Relaxed structures: F-43m AlSb(110) on Pmc21 ScAlN2(110) [wurtzite (10-10)]

4 cells of AlSb(110) on 3 of ScAlN2(110), with [1-10] along [1-11]; the film is strained by −2.0% and −4.7% in the plane and +2.4% along its normal. The learned potential PET-MAD placed the film on the substrate, for up to three pairs of terminations. DFT then relaxed up to 6 Å on each side of the interface, with the rest of the substrate held and the rest of the film rigid, and the same atoms of each slab alone.

The strained slab of F-43m AlSb(110) alone (44 Al and 44 Sb atoms), relaxed in r2SCAN+rVV10:
88
Lattice="4.9339 6.7844 0 -9.8678 6.7844 0 0 0 36" pbc="T T F"
Sb -1.512 3.233 6.54
Sb -6.447 6.625 6.54
Sb 0.955 6.626 6.54
Sb -3.98 10.017 6.54
Al -1.33 5.685 7.388
Al -6.265 9.076 7.388
Al 1.137 9.077 7.388
Al -3.797 12.469 7.388
Al -0.53 2.616 8.96
Al -5.464 6.008 8.96
Al 1.937 6.009 8.96
Al -2.997 9.401 8.96
Sb 1.989 3.392 9.133
Sb -2.944 6.784 9.133
Sb 4.457 6.784 9.133
Sb -0.478 10.177 9.133
Sb -1.671 3.372 11.272
Al -1.716 5.983 11.344
Sb -6.605 6.764 11.272
Sb 0.795 6.764 11.272
Al -6.65 9.376 11.344
Al 0.751 9.376 11.344
Sb -4.138 10.156 11.272
Al -4.183 12.768 11.344
Al -0.503 2.6 13.539
Sb 1.999 3.389 13.539
Al -5.436 5.993 13.539
Al 1.964 5.993 13.539
Sb -2.935 6.782 13.539
Sb 4.466 6.782 13.539
Al -2.97 9.385 13.539
Sb -0.468 10.174 13.539
Sb -1.701 3.389 15.77
Al -1.736 5.993 15.77
Sb -6.635 6.782 15.77
Sb 0.765 6.782 15.77
Al -6.67 9.385 15.77
Al 0.731 9.385 15.77
Sb -4.168 10.174 15.77
Al -4.203 12.777 15.77
Al -0.503 2.6 18.001
Sb 1.999 3.389 18.001
Al -5.436 5.993 18.001
Al 1.964 5.993 18.001
Sb -2.935 6.782 18.001
Sb 4.466 6.782 18.001
Al -2.97 9.385 18.001
Sb -0.468 10.174 18.001
Sb -1.701 3.389 20.232
Al -1.736 5.993 20.232
Sb -6.635 6.782 20.232
Sb 0.765 6.782 20.232
Al -6.67 9.385 20.232
Al 0.731 9.385 20.232
Sb -4.168 10.174 20.232
Al -4.203 12.777 20.232
Al -0.503 2.6 22.463
Sb 1.999 3.389 22.463
Al -5.436 5.993 22.463
Al 1.964 5.993 22.463
Sb -2.935 6.782 22.463
Sb 4.466 6.782 22.463
Al -2.97 9.385 22.463
Sb -0.468 10.174 22.463
Sb -1.674 3.377 24.72
Al -1.715 5.984 24.656
Sb -6.608 6.769 24.72
Sb 0.793 6.769 24.72
Al -6.649 9.376 24.656
Al 0.752 9.376 24.656
Sb -4.141 10.161 24.72
Al -4.182 12.768 24.656
Sb 1.996 3.396 26.857
Sb -2.938 6.788 26.857
Sb 4.463 6.788 26.857
Sb -0.471 10.18 26.857
Al -0.525 2.621 27.032
Al -5.459 6.013 27.032
Al 1.942 6.013 27.032
Al -2.992 9.405 27.032
Al -1.323 5.666 28.583
Al -6.257 9.058 28.583
Al 1.144 9.058 28.583
Al -3.79 12.45 28.583
Sb -1.519 3.226 29.44
Sb -6.453 6.619 29.44
Sb 0.948 6.619 29.44
Sb -3.986 10.011 29.44
